Relaxed crystal structures

DyO(NO3) (Aem2), relaxed in rev-vdW-DF2:
{"group": "Aem2", "cell": {"a": 9.842, "b": 5.434, "c": 5.571}, "sites": [["Dy", "4c", 0.1157, 0.25, 0], ["N", "4c", 0.3387, 0.25, 0.3672], ["O", "4a", 0, 0, 0.2407], ["O", "4c", 0.4422, 0.25, 0.4807], ["O", "8d", 0.2771, 0.0499, 0.2983]]}

InO(NO3) (Aem2), relaxed in rev-vdW-DF2:
{"group": "Aem2", "cell": {"a": 10.641, "b": 5.543, "c": 5.669}, "sites": [["In", "4c", -0.0888, 0.25, 0], ["N", "4c", 0.3369, 0.25, 0.4924], ["O", "4a", 0, 0, 0.2497], ["O", "4c", 0.4491, 0.25, 0.4878], ["O", "8d", 0.2691, 0.0517, 0.4951]]}

ScO(NO3) (Cmme), relaxed in rev-vdW-DF2:
{"group": "Cmme", "cell": {"a": 5.397, "b": 5.528, "c": 10.685}, "sites": [["Sc", "4g", 0, 0.25, 0.0805], ["N", "4g", 0, 0.25, 0.322], ["O", "4a", 0.25, 0, 0], ["O", "4g", 0, 0.25, 0.4336], ["O", "8n", 0.2015, 0.25, 0.2537]]}

TlO(NO3) (Aem2), relaxed in rev-vdW-DF2:
{"group": "Aem2", "cell": {"a": 10.39, "b": 5.738, "c": 5.833}, "sites": [["Tl", "4c", -0.0994, 0.25, 0], ["N", "4c", 0.352, 0.25, 0.366], ["O", "4a", 0, 0, 0.2425], ["O", "4c", 0.461, 0.25, 0.2982], ["O", "8d", 0.2878, 0.0573, 0.4055]]}

NbO2(NO3) (C2/c), relaxed in rev-vdW-DF2:
{"group": "C2/c", "cell": {"a": 3.867, "b": 23.382, "c": 3.969, "beta": 93.98}, "sites": [["Nb", "4e", 0, 0.0559, 0.25], ["O", "4e", 0, -0.0333, 0.25], ["O", "4e", 0, 0.5532, 0.25], ["N", "4e", 0, 0.1696, 0.25], ["O", "4e", 0, 0.2207, 0.25], ["O", "8f", 0.1594, 0.1379, 0.4817]]}

Mo3O8(NO3)2 (Imm2), relaxed in rev-vdW-DF2:
{"group": "Imm2", "cell": {"a": 6.119, "b": 18.204, "c": 4.13}, "sites": [["Mo", "4d", 0, 0.1004, 0.07], ["Mo", "2b", 0, 0.5, 0.3352], ["O", "2a", 0, 0, 0.1913], ["O", "4d", 0, 0.1253, 0.4691], ["O", "2b", 0, 0.5, 0.92], ["O", "8e", 0.2813, 0.0722, -0.0805], ["O", "8e", 0.1742, 0.205, -0.0208], ["N", "4d", 0, 0.2455, -0.0328], ["O", "4d", 0, 0.3112, -0.052]]}

NbO2(NO3) (P-1), relaxed in rev-vdW-DF2:
{"group": "P-1", "cell": {"a": 3.97, "b": 11.718, "c": 3.939, "alpha": 88.29, "beta": 93.28, "gamma": 79.57}, "sites": [["Nb", "2i", 0.0057, 0.112, 0.2477], ["O", "2i", 0.0379, -0.0683, 0.2612], ["O", "2i", 0.455, 0.1041, 0.2182], ["N", "2i", -0.1456, 0.3426, 0.2588], ["O", "2i", -0.219, 0.4461, 0.2544], ["O", "2i", 0.062, 0.2788, 0.4832], ["O", "2i", -0.2676, 0.278, 0.0324]]}

SbO2(NO3) (P21/c), relaxed in rev-vdW-DF2:
{"group": "P2_1/a", "cell": {"a": 7.173, "b": 5.398, "c": 10.126, "beta": 104.63}, "sites": [["Sb", "4e", 0.2672, 0.2332, 0.1133], ["O", "4e", 0.3448, -0.0863, 0.0554], ["O", "4e", 0.5202, 0.3899, 0.1354], ["O", "4e", 0.3697, 0.1352, 0.3283], ["O", "4e", 0.2458, 0.5036, 0.2718], ["N", "4e", 0.3158, 0.3468, 0.3711], ["O", "4e", 0.3287, 0.3901, 0.4889]]}

Sn4O7(NO3)2 (P21), relaxed in rev-vdW-DF2:
{"group": "P2_1", "cell": {"a": 15.807, "b": 4.91, "c": 6.379, "beta": 84.22}, "sites": [["Sn", "2a", 0.0753, -0.0131, 0.1056], ["Sn", "2a", 0.076, 0, 0.6067], ["Sn", "2a", 0.227, 0.4889, 0.3296], ["Sn", "2a", 0.2271, 0.4897, 0.8061], ["O", "2a", 0.1339, 0.1859, 0.334], ["O", "2a", 0.1348, 0.186, 0.8489], ["O", "2a", 0.0163, 0.8005, 0.3702], ["O", "2a", 0.0167, 0.7996, 0.8716], ["O", "2a", 0.1786, 0.6922, 0.0804], ["O", "2a", 0.1611, 0.6874, 0.5841], ["O", "2a", 0.2773, 0.2848, 0.5552], ["O", "2a", 0.3301, 0.7856, 0.3639], ["O", "2a", 0.3301, 0.7858, 0.721], ["N", "2a", 0.3693, 0.8206, 0.5325], ["O", "2a", 0.4419, 0.8978, 0.5145], ["O", "2a", 0.2983, 0.3305, 0.0502], ["N", "2a", 0.3977, 0.3075, 0.0254], ["O", "2a", 0.4265, 0.2992, 0.1907], ["O", "2a", 0.4265, 0.2996, 0.8457]]}

In4O5(NO3)2 (P2/c), relaxed in rev-vdW-DF2:
{"group": "P2/c", "cell": {"a": 14.295, "b": 5.557, "c": 5.873, "beta": 76.16}, "sites": [["O", "2e", 0, 0.047, 0.25], ["In", "4g", 0.0604, 0.7488, -0.0121], ["O", "4g", 0.0875, 0.6012, 0.3322], ["O", "4g", 0.1992, 0.1037, 0.4583], ["In", "4g", 0.2249, 0.2212, 0.7768], ["O", "4g", 0.377, 0.1688, 0.8405], ["O", "4g", 0.2823, 0.4393, 0.0457], ["N", "4g", 0.3661, 0.3199, 0.0078], ["O", "4g", 0.4231, 0.3545, 0.1253]]}

InO(NO3) (P21/c), relaxed in rev-vdW-DF2:
{"group": "P2_1/c", "cell": {"a": 10.051, "b": 5.43, "c": 6.039, "beta": 104.55}, "sites": [["In", "4e", 0.1202, -0.028, 0.2263], ["O", "4e", 0.0655, -0.1679, -0.1089], ["O", "4e", 0.3369, -0.0907, 0.4558], ["O", "4e", 0.2135, 0.2043, 0.5479], ["N", "4e", 0.3302, 0.0752, 0.603], ["O", "4e", 0.4178, 0.1136, 0.7759]]}

InO(NO3) (P-1), relaxed in rev-vdW-DF2:
{"group": "P-1", "cell": {"a": 4.117, "b": 3.48, "c": 11.707, "alpha": 92.21, "beta": 72.04, "gamma": 89.33}, "sites": [["In", "2i", 0.1683, 0.2621, 0.0913], ["O", "2i", 0.7177, 0.2589, 0.0368], ["O", "2i", 0.1107, 0.7871, 0.2144], ["N", "2i", -0.1577, 0.8715, 0.3262], ["O", "2i", 0.6251, 1.1002, 0.3173], ["O", "2i", 0.8702, 0.7146, 0.4122]]}

InO(NO3) (P21/c), relaxed in rev-vdW-DF2:
{"group": "P2_1/a", "cell": {"a": 8.142, "b": 3.652, "c": 11.257, "beta": 68.86}, "sites": [["In", "4e", 0.0808, 0.2534, 0.0955], ["O", "4e", 0.3653, 0.2494, 0.0238], ["O", "4e", 0.1047, 0.7888, 0.2345], ["N", "4e", -0.0394, 0.9088, 0.3266], ["O", "4e", -0.1203, 0.1651, 0.2897], ["O", "4e", -0.0886, 0.7898, 0.4328]]}
